Relaxed structures from a DFT study of gaseous Lu(OH)2; name: dihydroxolutetium

They can include metastable forms and fragments. An ion may have rearranged or come apart. Learned potentials proposed many of the starting structures.

The neutral form of Lu(OH)2 (2 H, 1 Lu and 2 O atoms, doublet), relaxed in ωB97X-D3(BJ):
5
pbc="F F F"
Lu -0.964 0.024 -0.278
O -0.009 -1.696 -0.357
H 0.627 -2.403 -0.322
O -0.122 1.699 0.32
H 0.468 2.376 0.637

The cation of Lu(OH)2 (2 H, 1 Lu and 2 O atoms, charge +1, singlet), relaxed in ωB97X-D3(BJ):
5
pbc="F F F"
Lu -0.998 0.036 -0.363
O -0.019 -1.601 -0.337
H 0.649 -2.279 -0.23
O -0.127 1.606 0.285
H 0.494 2.239 0.645

The anion of Lu(OH)2 (2 H, 1 Lu and 2 O atoms, charge -1, singlet), relaxed in ωB97X-D3(BJ):
5
pbc="F F F"
Lu -0.558 0.16 -0.858
O 0.235 -1.654 -0.501
H 0.656 -2.457 -0.209
O -0.292 1.697 0.418
H -0.041 2.253 1.15
